Relaxed crystal structures

YPd2Zn9 (I41/amd), relaxed in r2SCAN:
{"group": "I4_1/amd", "origin": 2, "cell": {"a": 10.431, "c": 6.841}, "sites": [["Y", "4a", 0, 0.75, 0.125], ["Pd", "8d", 0, 0, 0.5], ["Zn", "4b", 0, 0.25, 0.375], ["Zn", "32i", 0.121, 0.0431, 0.176]]}

SrIr2Zn9 (I41/amd), relaxed in r2SCAN:
{"group": "I4_1/amd", "origin": 2, "cell": {"a": 10.558, "c": 6.94}, "sites": [["Sr", "4a", 0, 0.75, 0.125], ["Ir", "8d", 0, 0, 0.5], ["Zn", "4b", 0, 0.25, 0.375], ["Zn", "32i", 0.123, 0.0419, 0.1868]]}

ThNi2Zn9 (I41/amd), relaxed in r2SCAN:
{"group": "I4_1/amd", "origin": 2, "cell": {"a": 10.315, "c": 6.65}, "sites": [["Th", "4a", 0, 0.75, 0.125], ["Ni", "8d", 0, 0, 0.5], ["Zn", "4b", 0, 0.25, 0.375], ["Zn", "32i", 0.1229, 0.046, 0.1891]]}

TbNi2Zn9 (I41/amd), relaxed in r2SCAN:
{"group": "I4_1/amd", "origin": 2, "cell": {"a": 10.225, "c": 6.641}, "sites": [["Tb", "4a", 0, 0.75, 0.125], ["Ni", "8d", 0, 0, 0.5], ["Zn", "4b", 0, 0.25, 0.375], ["Zn", "32i", 0.1218, 0.0462, 0.1858]]}

SmNi2Zn9 (I41/amd), relaxed in r2SCAN:
{"group": "I4_1/amd", "origin": 2, "cell": {"a": 10.264, "c": 6.666}, "sites": [["Sm", "4a", 0, 0.75, 0.125], ["Ni", "8d", 0, 0, 0.5], ["Zn", "4b", 0, 0.25, 0.375], ["Zn", "32i", 0.1222, 0.0461, 0.1875]]}

PrIr2Zn9 (I41/amd), relaxed in r2SCAN:
{"group": "I4_1/amd", "origin": 2, "cell": {"a": 10.482, "c": 6.889}, "sites": [["Pr", "4a", 0, 0.75, 0.125], ["Ir", "8d", 0, 0, 0.5], ["Zn", "4b", 0, 0.25, 0.375], ["Zn", "32i", 0.1223, 0.0429, 0.1827]]}

LaPt2Zn9 (I41/amd), relaxed in r2SCAN:
{"group": "I4_1/amd", "origin": 2, "cell": {"a": 10.583, "c": 6.89}, "sites": [["La", "4a", 0, 0.75, 0.125], ["Pt", "8d", 0, 0, 0.5], ["Zn", "4b", 0, 0.25, 0.375], ["Zn", "32i", 0.1229, 0.0423, 0.181]]}

SrAu2Zn9 (I41/amd), relaxed in r2SCAN:
{"group": "I4_1/amd", "origin": 2, "cell": {"a": 10.759, "c": 6.933}, "sites": [["Sr", "4a", 0, 0.75, 0.125], ["Au", "8d", 0, 0, 0.5], ["Zn", "4b", 0, 0.25, 0.375], ["Zn", "32i", 0.123, 0.0404, 0.1779]]}

SrPt2Zn9 (I41/amd), relaxed in r2SCAN:
{"group": "I4_1/amd", "origin": 2, "cell": {"a": 10.603, "c": 6.944}, "sites": [["Sr", "4a", 0, 0.75, 0.125], ["Pt", "8d", 0, 0, 0.5], ["Zn", "4b", 0, 0.25, 0.375], ["Zn", "32i", 0.1231, 0.0406, 0.1834]]}
